Relaxed point defects in AcY2Pd (Pnma)

Each is one defect in a periodic cell, named by the atoms that it adds and removes. Nearby atoms may have rearranged, and its site needn't be the most stable one. Unless it was free, the lattice is the bulk crystal's, which may come from another functional.

One interstitial H atom (Ac4HPd4Y8, net moment 2.3 μB), relaxed in r2SCAN with the lattice free:
17
Lattice="-0.0064 -0.0371 6.5996 7.3228 0.0062 -0.007 0.0082 10.4188 -0.0486" pbc="T T T"
Pd 4.5 7.749 0.489
Ac 0.274 2.615 0.872
Y 2.429 9.705 1.021
Y 2.344 5.884 1.086
Y 6.053 9.713 2.036
H 0.768 4.727 2.117
Y 6.134 5.879 2.057
Ac 3.966 2.559 2.278
Pd 0.847 7.942 2.652
Pd 6.495 2.492 3.857
Ac 3.437 7.795 4.136
Y 1.238 4.467 4.294
Y 1.305 0.639 4.378
Y 4.926 0.653 5.4
Y 4.926 4.484 5.363
Ac 7.085 7.792 5.559
Pd 2.84 2.606 5.928
